Relaxed point defects in YKTe4Cd2 (P-3m1)

Each is one defect in a periodic cell, named by the atoms that it adds and removes. Nearby atoms may have rearranged, and its site needn't be the most stable one. Unless it was free, the lattice is the bulk crystal's, which may come from another functional.

Y in place of one Te atom (Cd14K7Te27Y8, charge -3), relaxed in r2SCAN+rVV10:
56
Lattice="-9.0521 -7.8393 0 -11.3151 3.9197 0 0 0 -15.7797" pbc="T T T"
Y -9.153 0.147 -15.767
Y -6.98 -3.968 -15.683
Y -4.656 0.058 -15.737
Y -9.061 -7.669 -15.636
Te -13.741 -5.141 -14.151
Te -11.447 -1.215 -14.163
Te -15.885 -1.261 -14.101
Te -6.916 -1.278 -14.122
Te -2.384 -1.264 -14.149
Te -9.108 2.598 -14.063
Cd -9.439 -4.996 -13.945
Y -18.341 -2.49 -12.639
Cd -11.209 -1.369 -11.353
Cd -13.417 -5.305 -11.347
Cd -6.832 -1.382 -11.311
Cd -2.27 -1.216 -11.343
Cd -15.843 -1.373 -11.111
Cd -8.986 2.627 -11.086
Te -10.995 -6.414 -10.516
Te -9.025 -2.865 -10.463
Te -13.501 -2.659 -10.189
Te -4.478 -2.591 -10.181
Te -6.668 1.248 -10.199
Te -11.345 1.263 -10.231
Te -18.134 -2.614 -9.666
K -9.036 -0.124 -8.062
K -11.201 -3.975 -7.98
K -4.313 0.072 -7.992
K -6.834 -3.755 -7.876
K -13.572 -0.025 -7.887
K -15.724 -4.008 -7.824
K -0.16 -0.075 -7.841
Te -15.863 -1.279 -5.593
Te -11.274 -1.284 -5.58
Te -6.784 -1.253 -5.574
Te -9.077 2.555 -5.599
Te -13.507 -5.247 -5.537
Te -9.052 -5.219 -5.533
Te -2.294 -1.33 -5.455
Cd -18.085 -2.663 -4.468
Cd -13.551 -2.584 -4.529
Cd -9.019 -2.596 -4.379
Cd -4.588 -2.619 -4.37
Cd -6.773 1.345 -4.429
Cd -11.262 -6.541 -4.325
Cd -11.305 1.301 -4.327
Te -13.831 -2.491 -1.751
Te -18.298 -2.531 -1.684
Te -6.873 1.381 -1.655
Te -11.395 -6.475 -1.551
Te -4.726 -2.563 -1.594
Te -9.166 -2.534 -1.604
Te -11.444 1.439 -1.557
Y -11.589 -3.754 -0.123
Y -16.079 -3.8 -0.004
Y -13.777 0.031 -0.006

Y in place of one Te atom (Cd14K7Te27Y8, charge +2, atomic moments summing to 0.6 μB), relaxed in r2SCAN+rVV10:
56
Lattice="-9.0521 -7.8393 0 -11.3151 3.9197 0 0 0 -15.7797" pbc="T T T"
Y -13.557 -0.002 -15.759
Y -11.37 -3.939 -15.75
Y -4.578 -0.039 -15.724
Te -9.067 2.496 -14.191
Te -13.604 -5.253 -14.1
Te -9.071 -5.254 -14.083
Te -6.841 -1.384 -14.092
Te -15.861 -1.342 -14.061
Te -11.323 -1.33 -14.087
Te -2.276 -1.327 -14.12
Y -18.136 -2.737 -12.823
Cd -8.977 1.624 -11.521
Cd -13.399 -5.087 -11.3
Cd -11.467 -1.307 -11.275
Cd -6.735 -1.34 -11.262
Cd -2.273 -1.163 -11.336
Cd -8.557 -5.118 -10.881
Cd -16.334 -1.303 -10.865
Te -11.137 -6.42 -10.239
Te -13.738 -2.524 -10.186
Te -6.617 1.347 -10.208
Te -11.35 1.374 -10.205
Te -4.455 -2.542 -10.138
Te -9.106 -2.448 -10.149
K -11.371 -3.845 -7.868
K -9.065 -7.813 -7.827
K -15.854 -3.902 -7.824
K -6.796 -3.77 -7.816
K -13.565 0.021 -7.793
K -9.013 0.093 -7.801
K -4.422 0.066 -7.826
Te -9.052 -5.192 -5.551
Te -13.583 -5.18 -5.5
Te -15.87 -1.272 -5.515
Te -11.307 -1.261 -5.508
Te -2.252 -1.276 -5.478
Te -6.766 -1.238 -5.482
Te -9.056 2.67 -5.5
Cd -11.306 -6.481 -4.45
Cd -13.583 -2.555 -4.469
Cd -9.034 -2.568 -4.495
Cd -18.127 -2.558 -4.416
Cd -4.521 -2.578 -4.43
Cd -11.301 1.347 -4.427
Cd -6.79 1.381 -4.415
Te -9.101 -2.731 -1.676
Te -11.424 -6.518 -1.639
Te -18.108 -2.697 -1.61
Te -13.541 -2.583 -1.646
Te -4.499 -2.629 -1.619
Te -11.307 1.26 -1.619
Te -6.829 1.254 -1.61
Y -15.734 -3.947 -0.105
Y -6.785 -3.929 -0.105
Y -9.064 -0.186 -0.07
Y -0.147 -0.01 -0.13

Y in place of one Te atom (Cd14K7Te27Y8, charge +4, atomic moments summing to 0.5 μB), loosely relaxed in r2SCAN+rVV10:
56
Lattice="-9.0521 -7.8393 0 -11.3151 3.9197 0 0 0 -15.7797" pbc="T T T"
Y -4.554 -0.01 -15.743
Te -13.578 -5.232 -14.094
Te -9.02 -5.213 -14.099
Te -15.814 -1.309 -14.074
Te -11.315 -1.32 -14.054
Te -6.802 -1.346 -14.089
Te -2.261 -1.321 -14.129
Te -9.047 2.608 -14.103
Y -18.042 -2.595 -12.818
Cd -9.86 -4.679 -11.498
Cd -9 1.639 -11.481
Cd -2.277 -1.272 -11.373
Cd -13.552 -5.213 -11.313
Cd -6.672 -1.359 -11.308
Cd -11.39 -1.207 -11.245
Cd -15.715 -1.252 -11.104
Te -9.033 -2.471 -10.153
Te -11.296 -6.557 -10.143
Te -13.519 -2.652 -10.102
Te -4.456 -2.574 -10.095
Te -6.678 1.271 -10.131
Te -11.356 1.41 -10.129
K -15.808 -3.933 -7.777
K -6.787 -3.877 -7.795
K -11.263 -3.917 -7.728
K -13.559 -0.014 -7.723
K -4.497 0.001 -7.708
K -0.021 0.005 -7.707
K -9.054 0.056 -7.721
Te -13.567 -5.219 -5.46
Te -9.011 -5.228 -5.463
Te -15.871 -1.311 -5.492
Te -11.303 -1.295 -5.46
Te -6.783 -1.299 -5.462
Te -9.023 2.662 -5.465
Te -2.252 -1.304 -5.438
Cd -13.587 -2.59 -4.479
Cd -9.041 -2.603 -4.456
Cd -11.276 1.329 -4.462
Cd -11.289 -6.512 -4.438
Cd -4.523 -2.619 -4.441
Cd -6.777 1.318 -4.428
Cd -18.09 -2.591 -4.331
Te -13.583 -2.555 -1.651
Te -11.386 -6.486 -1.611
Te -9.086 -2.67 -1.628
Te -4.438 -2.598 -1.626
Te -11.237 1.279 -1.626
Te -6.824 1.256 -1.604
Te -18.11 -2.63 -1.519
Y -15.731 -3.982 -0.124
Y -6.726 -3.81 -0.137
Y -0.141 -0.043 -0.141
Y -11.417 -3.871 -0.029
Y -9.04 -0.131 -0.015
Y -13.482 0.037 -0.024

Y in place of one Te atom (Cd14K7Te27Y8, charge -2, atomic moments summing to 0.5 μB), relaxed in r2SCAN+rVV10:
56
Lattice="-9.0521 -7.8393 0 -11.3151 3.9197 0 0 0 -15.7797" pbc="T T T"
Y -16.107 -3.875 -15.77
Y -9.062 -7.746 -15.688
Y -4.668 0.021 -15.733
Y -13.763 0.06 -15.728
Y -7.04 -4.022 -15.633
Te -13.752 -5.162 -14.16
Te -11.466 -1.235 -14.151
Te -6.932 -1.312 -14.116
Te -2.39 -1.261 -14.122
Te -9.147 2.514 -14.078
Cd -9.587 -4.924 -13.96
Te -15.936 -1.328 -13.953
Y -18.53 -2.561 -12.754
Cd -13.383 -5.305 -11.371
Cd -6.85 -1.357 -11.31
Cd -11.172 -1.332 -11.341
Cd -2.24 -1.188 -11.318
Cd -15.704 -1.291 -11.079
Cd -8.946 2.613 -11.123
Te -10.936 -6.379 -10.546
Te -9.02 -2.842 -10.434
Te -13.448 -2.662 -10.198
Te -4.473 -2.545 -10.194
Te -11.314 1.298 -10.223
Te -6.635 1.271 -10.209
Te -17.975 -2.524 -9.842
K -9.021 -0.12 -8.039
K -4.315 0.094 -7.962
K -11.203 -3.968 -7.948
K -6.829 -3.745 -7.872
K -13.553 0.001 -7.882
K -0.059 0.002 -7.894
K -15.706 -3.991 -7.819
Te -15.861 -1.259 -5.603
Te -11.289 -1.291 -5.558
Te -9.07 2.571 -5.607
Te -13.513 -5.225 -5.492
Te -9.041 -5.218 -5.537
Te -6.772 -1.255 -5.543
Te -2.286 -1.301 -5.468
Cd -18.071 -2.649 -4.468
Cd -13.582 -2.558 -4.498
Cd -9.02 -2.593 -4.398
Cd -11.309 1.313 -4.375
Cd -6.784 1.35 -4.433
Cd -11.251 -6.525 -4.326
Cd -4.563 -2.611 -4.345
Te -18.28 -2.545 -1.684
Te -13.925 -2.457 -1.706
Te -9.173 -2.598 -1.616
Te -4.742 -2.613 -1.557
Te -6.888 1.336 -1.648
Te -11.457 1.371 -1.588
Te -11.403 -6.491 -1.543
Y -11.653 -3.739 -0.175
Y -9.17 0.061 -0.008

Y in place of one K atom (Cd14K6Te28Y8, charge +2), relaxed in r2SCAN+rVV10:
56
Lattice="-9.0521 -7.8393 0 -11.3151 3.9197 0 0 0 -15.7797" pbc="T T T"
Y -15.836 -3.93 -15.741
Y -11.303 -3.911 -15.748
Y -13.589 0.004 -15.738
Te -6.795 -1.314 -14.195
Te -13.542 -5.264 -14.11
Te -9.024 -5.237 -14.123
Te -15.893 -1.32 -14.108
Te -11.307 -1.271 -14.105
Te -2.272 -1.28 -14.116
Te -9.075 2.59 -14.121
Cd -6.785 -1.316 -11.401
Cd -13.551 -5.249 -11.312
Cd -9.054 -5.201 -11.34
Cd -15.878 -1.314 -11.312
Cd -11.312 -1.287 -11.307
Cd -2.271 -1.335 -11.336
Cd -9.015 2.609 -11.339
Te -13.587 -2.611 -10.266
Te -9.046 -2.593 -10.244
Te -4.536 -2.62 -10.243
Te -6.767 1.291 -10.25
Te -11.195 -6.609 -10.005
Te -18.221 -2.672 -10.004
Te -11.295 1.439 -10.004
K -15.757 -3.922 -7.899
K -11.366 -3.852 -7.903
K -6.744 -3.845 -7.888
K -13.606 -0.081 -7.9
K -8.998 -0.075 -7.879
K -4.609 -0.006 -7.888
Y -11.32 3.908 -7.906
Te -9.061 -5.364 -5.784
Te -2.139 -1.251 -5.792
Te -9.166 2.685 -5.783
Te -13.599 -5.219 -5.538
Te -15.818 -1.301 -5.547
Te -11.314 -1.333 -5.542
Te -6.777 -1.317 -5.516
Cd -11.341 -6.529 -4.453
Cd -9.049 -2.657 -4.487
Cd -18.082 -2.591 -4.454
Cd -4.485 -2.61 -4.471
Cd -11.301 1.277 -4.451
Cd -6.816 1.323 -4.472
Cd -13.573 -2.613 -4.386
Te -11.295 -6.51 -1.67
Te -9.059 -2.651 -1.684
Te -18.091 -2.636 -1.671
Te -4.474 -2.599 -1.677
Te -11.343 1.314 -1.668
Te -6.826 1.345 -1.676
Te -13.574 -2.606 -1.592
Y -6.779 -3.923 -0.046
Y -9.065 -0.01 -0.041
Y -4.532 0.011 -0.042
Y -11.314 3.919 -0.008

Cd in place of one Te atom (Cd15K7Te27Y7, charge +2), relaxed in r2SCAN+rVV10:
56
Lattice="-9.0521 -7.8393 0 -11.3151 3.9197 0 0 0 -15.7797" pbc="T T T"
Y -11.329 -3.889 -15.772
Y -9.042 -0.024 -15.762
Y -4.523 0.015 -15.762
Te -13.559 -5.216 -14.104
Te -8.993 -5.234 -14.131
Te -15.848 -1.306 -14.134
Te -11.308 -1.299 -14.079
Te -6.783 -1.301 -14.105
Te -2.259 -1.304 -14.117
Te -9.044 2.681 -14.112
Cd -18.118 -2.651 -12.08
Cd -9.354 -5.048 -11.395
Cd -15.644 -1.199 -11.361
Cd -9.031 2.175 -11.39
Cd -13.543 -5.225 -11.327
Cd -11.355 -1.28 -11.288
Cd -6.781 -1.34 -11.326
Cd -2.295 -1.318 -11.349
Te -11.302 -6.575 -10.165
Te -13.602 -2.63 -10.161
Te -9.064 -2.589 -10.168
Te -4.536 -2.632 -10.158
Te -11.355 1.342 -10.154
Te -6.722 1.289 -10.167
K -15.825 -3.95 -7.808
K -11.322 -3.926 -7.792
K -6.801 -3.889 -7.808
K -13.582 -0.01 -7.78
K -9.056 0.006 -7.798
K -4.52 -0.016 -7.768
K -0.034 -0.011 -7.784
Te -13.579 -5.23 -5.49
Te -9.037 -5.231 -5.508
Te -15.864 -1.32 -5.519
Te -11.316 -1.306 -5.505
Te -6.8 -1.3 -5.487
Te -2.269 -1.312 -5.482
Te -9.056 2.624 -5.517
Cd -11.303 -6.527 -4.422
Cd -18.106 -2.617 -4.386
Cd -13.582 -2.604 -4.441
Cd -9.059 -2.611 -4.426
Cd -4.54 -2.625 -4.43
Cd -11.311 1.308 -4.429
Cd -6.797 1.322 -4.415
Te -11.324 -6.495 -1.618
Te -18.091 -2.607 -1.589
Te -13.548 -2.579 -1.634
Te -9.059 -2.594 -1.621
Te -4.475 -2.584 -1.629
Te -11.273 1.309 -1.622
Te -6.795 1.303 -1.611
Y -15.78 -3.922 -0.032
Y -6.755 -3.862 -0.049
Y -13.531 0.025 -0.004
Y -0.041 -0.005 -0.039

Cd in place of one Te atom (Cd15K7Te27Y7, charge +4), loosely relaxed in r2SCAN+rVV10:
56
Lattice="-9.0521 -7.8393 0 -11.3151 3.9197 0 0 0 -15.7797" pbc="T T T"
Y -8.962 -0.067 -15.763
Te -15.844 -1.28 -14.175
Te -11.31 -1.337 -14.176
Te -6.645 -1.314 -14.162
Te -9.076 2.604 -14.169
Te -13.575 -5.016 -14.136
Te -2.126 -1.357 -14.115
Cd -11.777 -6.756 -13.054
Cd -11.346 -1.333 -11.376
Cd -6.719 -1.281 -11.362
Cd -15.823 -1.24 -11.364
Cd -9.073 2.568 -11.366
Cd -13.828 -4.985 -11.22
Cd -2.183 -1.622 -11.208
Cd -8.921 -5.174 -10.792
Te -11.344 -6.544 -10.351
Te -17.988 -2.674 -10.252
Te -9.025 -2.507 -10.273
Te -4.543 -2.606 -10.191
Te -13.585 -2.478 -10.155
Te -11.213 1.23 -10.162
Te -6.812 1.301 -10.237
K -11.314 -3.862 -7.859
K -15.788 -3.94 -7.802
K -6.782 -3.896 -7.83
K -8.993 0.017 -7.781
K -4.558 0 -7.836
K -13.562 0.062 -7.776
K -11.227 3.885 -7.843
Te -15.864 -1.294 -5.551
Te -13.503 -5.263 -5.503
Te -9.058 -5.216 -5.547
Te -11.262 -1.308 -5.533
Te -6.792 -1.299 -5.485
Te -2.22 -1.207 -5.53
Te -8.996 2.647 -5.489
Cd -13.564 -2.601 -4.649
Cd -4.475 -2.583 -4.606
Cd -11.293 1.336 -4.585
Cd -18.118 -2.576 -4.472
Cd -6.738 1.321 -4.471
Cd -9.029 -2.629 -4.43
Cd -11.251 -6.483 -4.339
Te -13.794 -2.556 -1.807
Te -4.301 -2.451 -1.769
Te -11.238 1.063 -1.76
Te -6.798 1.356 -1.655
Te -8.977 -2.693 -1.585
Te -18.232 -2.489 -1.623
Te -11.164 -6.444 -1.474
Y -11.519 -3.672 -0.31
Y -11.223 3.579 -0.281
Y -6.467 -3.722 -0.226
Y -16.019 -3.853 -0.102
Y -13.561 -0.073 -0.093
Y -4.546 0.096 -0.128

Cd in place of one Te atom (Cd15K7Te27Y7, charge -2), relaxed in r2SCAN+rVV10:
56
Lattice="-9.0521 -7.8393 0 -11.3151 3.9197 0 0 0 -15.7797" pbc="T T T"
Y -11.268 -3.96 -15.756
Y -20.35 -3.918 -15.755
Y -6.799 -3.955 -15.747
Y -15.875 -3.908 -15.716
Y -13.646 -0.045 -15.726
Y -9.057 0.066 -15.748
Te -11.314 -1.321 -14.169
Te -6.792 -1.312 -14.152
Te -9.055 -5.251 -14.108
Te -13.582 -5.243 -14.141
Te -15.877 -1.322 -14.058
Te -2.277 -1.307 -14.147
Te -9.076 2.615 -14.073
Cd -11.291 -1.323 -11.385
Cd -13.742 -5.259 -11.322
Cd -6.695 -1.432 -11.338
Cd -2.164 -1.122 -11.334
Cd -8.99 -5.195 -11.109
Cd -15.767 -1.302 -11.014
Cd -9.12 2.62 -11.008
Cd -18.046 -2.593 -10.65
Te -11.43 -6.412 -10.216
Te -13.399 -2.691 -10.19
Te -9.044 -2.469 -10.2
Te -4.357 -2.481 -10.219
Te -6.807 1.14 -10.207
Te -11.46 1.203 -10.196
K -9.012 -7.796 -8.145
K -15.872 -3.921 -8.13
K -6.735 -3.947 -8.148
K -11.224 -3.892 -7.877
K -13.609 -0.074 -7.886
K -9.11 0.042 -7.888
K -4.51 0.034 -7.888
Te -13.604 -5.195 -5.571
Te -9.027 -5.242 -5.596
Te -15.869 -1.319 -5.594
Te -6.802 -1.331 -5.579
Te -2.239 -1.306 -5.583
Te -9.059 2.631 -5.595
Te -11.326 -1.31 -5.505
Cd -11.329 -6.519 -4.481
Cd -4.514 -2.607 -4.471
Cd -6.8 1.296 -4.468
Cd -18.105 -2.616 -4.448
Cd -13.613 -2.594 -4.409
Cd -9.05 -2.636 -4.426
Cd -11.299 1.326 -4.421
Te -11.308 -6.542 -1.675
Te -18.1 -2.623 -1.66
Te -4.538 -2.626 -1.662
Te -6.792 1.327 -1.659
Te -13.579 -2.645 -1.618
Te -9.042 -2.58 -1.637
Te -11.364 1.292 -1.629
Y -4.53 -0.005 -0.014

Cd in place of one Te atom (Cd15K7Te27Y7, charge +1, atomic moments summing to 0.4 μB), relaxed in r2SCAN+rVV10:
56
Lattice="-9.0521 -7.8393 0 -11.3151 3.9197 0 0 0 -15.7797" pbc="T T T"
Y -13.589 -0.04 -15.775
Y -4.525 -0.038 -15.769
Y -9.071 -0.032 -15.742
Te -9.053 -5.263 -14.153
Te -15.919 -1.377 -14.159
Te -13.579 -5.266 -14.117
Te -11.347 -1.353 -14.099
Te -6.796 -1.352 -14.121
Te -2.271 -1.357 -14.117
Te -9.061 2.57 -14.109
Cd -15.528 -1.022 -11.469
Cd -9.126 -4.957 -11.364
Cd -13.538 -5.242 -11.333
Cd -18.071 -2.577 -11.34
Cd -6.805 -1.315 -11.341
Cd -11.401 -1.238 -11.312
Cd -2.219 -1.231 -11.338
Cd -8.934 2.478 -11.251
Te -11.214 -6.478 -10.216
Te -13.651 -2.618 -10.203
Te -9.112 -2.469 -10.156
Te -4.504 -2.537 -10.18
Te -11.315 1.355 -10.193
Te -6.671 1.246 -10.146
K -6.818 -3.885 -7.907
K -15.851 -3.969 -7.849
K -11.337 -3.898 -7.836
K -13.57 0.005 -7.835
K -9.055 0.049 -7.81
K -4.461 0.019 -7.788
K -11.327 3.906 -7.839
Te -15.867 -1.315 -5.566
Te -13.577 -5.22 -5.499
Te -9.048 -5.23 -5.55
Te -11.328 -1.31 -5.52
Te -6.796 -1.315 -5.534
Te -2.259 -1.318 -5.496
Te -9.061 2.622 -5.512
Cd -11.302 -6.531 -4.421
Cd -18.11 -2.6 -4.417
Cd -13.6 -2.593 -4.426
Cd -9.059 -2.614 -4.443
Cd -4.539 -2.625 -4.437
Cd -11.31 1.296 -4.413
Cd -6.79 1.306 -4.433
Te -11.313 -6.565 -1.622
Te -18.101 -2.644 -1.627
Te -13.601 -2.646 -1.624
Te -9.09 -2.611 -1.643
Te -4.522 -2.642 -1.636
Te -6.801 1.237 -1.633
Te -11.327 1.262 -1.616
Y -15.849 -4.014 -0.017
Y -11.332 -3.949 -0.002
Y -6.832 -3.919 -0.05
Y -11.319 3.866 -0.003

Cd in place of one Te atom (Cd15K7Te27Y7, charge +3, atomic moments summing to 0.5 μB), relaxed in r2SCAN+rVV10:
56
Lattice="-9.0521 -7.8393 0 -11.3151 3.9197 0 0 0 -15.7797" pbc="T T T"
Y -9.002 -0.054 -15.76
Y -13.526 -0.027 -15.772
Te -13.548 -5.191 -14.111
Te -11.297 -1.368 -14.128
Te -15.846 -1.264 -14.138
Te -6.728 -1.348 -14.144
Te -2.252 -1.245 -14.106
Te -9.06 2.606 -14.136
Cd -10.849 -6.225 -13.413
Cd -13.758 -5.13 -11.268
Cd -2.269 -1.5 -11.267
Cd -15.821 -1.275 -11.328
Cd -11.358 -1.316 -11.323
Cd -6.738 -1.288 -11.339
Cd -9.085 2.56 -11.335
Cd -8.966 -5.179 -11.193
Te -11.355 -6.545 -10.465
Te -18.076 -2.641 -10.314
Te -9.042 -2.576 -10.312
Te -13.593 -2.572 -10.186
Te -4.556 -2.624 -10.172
Te -11.297 1.272 -10.191
Te -6.832 1.289 -10.201
K -20.337 -3.903 -7.89
K -11.297 -3.921 -7.883
K -6.814 -3.928 -7.853
K -15.836 -3.916 -7.84
K -13.572 0.014 -7.802
K -9.044 -0.006 -7.817
K -4.552 0.002 -7.838
Te -13.539 -5.24 -5.507
Te -9.048 -5.222 -5.515
Te -15.87 -1.306 -5.523
Te -11.279 -1.32 -5.515
Te -6.807 -1.302 -5.486
Te -2.228 -1.24 -5.535
Te -9.026 2.645 -5.506
Cd -13.574 -2.597 -4.555
Cd -4.493 -2.586 -4.569
Cd -11.297 1.322 -4.535
Cd -6.765 1.324 -4.459
Cd -11.278 -6.494 -4.386
Cd -18.117 -2.595 -4.416
Cd -9.04 -2.631 -4.401
Te -13.719 -2.538 -1.721
Te -4.32 -2.504 -1.734
Te -11.266 1.163 -1.703
Te -9.017 -2.706 -1.564
Te -18.192 -2.535 -1.571
Te -6.814 1.359 -1.64
Te -11.223 -6.487 -1.533
Y -11.507 -3.765 -0.2
Y -6.504 -3.758 -0.198
Y -11.266 3.67 -0.163
Y -4.571 0.054 -0.072
Y -15.932 -3.869 -0.03

Cd in place of one Te atom (Cd15K7Te27Y7, charge -1, atomic moments summing to 0.5 μB), relaxed in r2SCAN+rVV10:
56
Lattice="-9.0521 -7.8393 0 -11.3151 3.9197 0 0 0 -15.7797" pbc="T T T"
Y -11.296 -3.948 -15.778
Y -13.616 -0.032 -15.764
Y -15.876 -3.946 -15.732
Y -9.061 0.048 -15.723
Y -11.288 3.9 -15.731
Te -13.579 -5.248 -14.134
Te -9.053 -5.226 -14.131
Te -15.873 -1.314 -14.13
Te -11.333 -1.335 -14.147
Te -6.788 -1.331 -14.148
Te -2.277 -1.325 -14.137
Te -9.056 2.604 -14.032
Cd -11.432 -1.327 -11.359
Cd -13.615 -5.278 -11.319
Cd -6.759 -1.407 -11.348
Cd -15.858 -1.169 -11.257
Cd -2.171 -1.19 -11.333
Cd -8.929 -5.04 -11.238
Cd -8.996 2.565 -10.974
Cd -18.081 -2.638 -10.691
Te -11.262 -6.434 -10.261
Te -13.622 -2.66 -10.236
Te -4.418 -2.492 -10.207
Te -9.122 -2.437 -10.196
Te -6.687 1.131 -10.163
Te -11.399 1.219 -10.207
K -6.795 -3.904 -8.075
K -15.893 -3.976 -8.017
K -20.327 -3.932 -8.036
K -11.321 -3.887 -7.91
K -13.592 -0.052 -7.885
K -9.071 0.049 -7.858
K -4.428 0.033 -7.852
Te -9.041 -5.23 -5.602
Te -15.87 -1.322 -5.595
Te -6.789 -1.321 -5.572
Te -13.589 -5.208 -5.538
Te -11.324 -1.314 -5.519
Te -2.231 -1.313 -5.548
Te -9.057 2.623 -5.549
Cd -11.308 -6.522 -4.455
Cd -4.515 -2.617 -4.472
Cd -18.116 -2.603 -4.442
Cd -13.606 -2.593 -4.421
Cd -9.044 -2.626 -4.441
Cd -11.298 1.303 -4.416
Cd -6.791 1.296 -4.45
Te -11.291 -6.552 -1.651
Te -18.107 -2.635 -1.652
Te -4.531 -2.618 -1.668
Te -13.599 -2.646 -1.628
Te -9.061 -2.575 -1.647
Te -11.335 1.298 -1.62
Te -6.796 1.302 -1.643
Y -6.809 -3.938 -0.018
Y -4.523 -0.009 -0.009

Te in place of one Y atom (Cd32K16Te65Y15, charge +1), relaxed in r2SCAN+rVV10:
128
Lattice="0 0 15.7797 18.1041 0 0 9.0521 15.6786 0" pbc="T T T"
Y 4.578 0 0.008
Y 6.793 3.927 0.011
Y 11.298 3.928 0.009
Y 20.388 3.977 0.003
Y 9.051 7.827 0.012
Y 13.579 7.842 0
Y 22.631 7.844 -0.001
Te 4.521 2.618 1.641
Te 9.047 2.612 1.648
Te 13.572 2.615 1.634
Te 18.093 2.591 1.6
Te 6.781 6.542 1.649
Te 11.322 6.54 1.648
Te 9.056 10.45 1.637
Te 18.114 10.457 1.641
Te 22.624 10.461 1.648
Te 11.281 14.371 1.603
Te 20.366 14.369 1.644
Te 24.921 14.379 1.599
Te 15.85 6.551 1.655
Te 20.363 6.554 1.652
Te 13.596 10.457 1.654
Te 15.855 14.364 1.652
Cd 4.534 2.625 4.446
Cd 13.568 2.621 4.438
Cd 18.103 2.579 4.433
Cd 9.052 10.445 4.442
Cd 18.105 10.457 4.447
Cd 11.282 14.392 4.437
Cd 24.925 14.393 4.432
Cd 9.051 2.63 4.453
Cd 6.791 6.538 4.454
Cd 11.311 6.537 4.454
Cd 15.831 6.541 4.463
Cd 20.377 6.541 4.459
Cd 13.578 10.444 4.463
Cd 22.632 10.446 4.454
Cd 15.853 14.385 4.462
Cd 20.358 14.385 4.451
Te 2.267 1.314 5.535
Te 6.791 1.321 5.548
Te 11.312 1.318 5.541
Te 15.835 1.314 5.534
Te 13.574 5.229 5.545
Te 18.106 5.205 5.501
Te 6.792 9.153 5.547
Te 20.367 9.154 5.549
Te 9.05 13.063 5.537
Te 13.559 13.085 5.502
Te 22.651 13.085 5.495
Te 4.53 5.234 5.55
Te 9.051 5.239 5.556
Te 11.312 9.152 5.55
Te 15.847 9.154 5.555
Te 18.108 13.07 5.552
K 4.527 0.011 7.887
K 9.051 0.009 7.887
K 13.575 0.008 7.88
K 18.104 0.007 7.886
K 2.263 3.922 7.891
K 6.779 3.927 7.899
K 11.321 3.921 7.894
K 15.843 3.921 7.888
K 13.577 7.845 7.888
K 18.109 7.832 7.88
K 22.63 7.846 7.89
K 9.047 7.864 7.899
K 11.313 11.77 7.889
K 15.834 11.773 7.883
K 20.379 11.767 7.878
K 24.892 11.77 7.885
Te 9.048 2.623 10.227
Te 18.106 2.624 10.242
Te 6.791 6.542 10.23
Te 11.307 6.54 10.223
Te 15.844 6.541 10.226
Te 20.363 6.539 10.233
Te 13.582 10.462 10.229
Te 18.104 10.457 10.222
Te 22.627 10.46 10.227
Te 11.324 14.377 10.238
Te 15.84 14.376 10.232
Te 20.366 14.373 10.222
Te 24.885 14.377 10.236
Te 4.505 2.608 10.279
Te 13.596 2.608 10.274
Te 9.051 10.487 10.276
Cd 2.234 1.297 11.346
Cd 6.797 1.307 11.326
Cd 11.303 1.306 11.316
Cd 15.87 1.299 11.339
Cd 4.526 5.247 11.322
Cd 9.05 5.234 11.331
Cd 13.577 5.249 11.313
Cd 18.102 5.244 11.335
Cd 6.781 9.154 11.319
Cd 11.324 9.153 11.314
Cd 15.845 9.156 11.324
Cd 20.364 9.156 11.324
Cd 9.052 13.118 11.336
Cd 13.588 13.068 11.338
Cd 18.104 13.067 11.322
Cd 22.619 13.068 11.33
Te 6.789 1.316 14.132
Te 11.304 1.319 14.124
Te 4.533 5.227 14.128
Te 9.043 5.226 14.137
Te 13.557 5.228 14.122
Te 18.101 5.234 14.138
Te 6.796 9.128 14.125
Te 11.307 9.129 14.122
Te 15.835 9.144 14.13
Te 20.374 9.144 14.13
Te 13.584 13.067 14.142
Te 18.108 13.074 14.128
Te 22.638 13.066 14.135
Te 2.238 1.3 14.178
Te 15.875 1.309 14.171
Te 9.06 13.093 14.171
Te 0 0.001 15.777
Y 9.052 0.004 15.778
Y 13.527 0.004 15.769
Y 15.806 3.98 15.777
Y 18.106 7.855 15.767
Y 6.769 11.704 15.773
Y 11.349 11.701 15.775
Y 15.858 11.755 15.769
Y 20.364 11.758 15.766
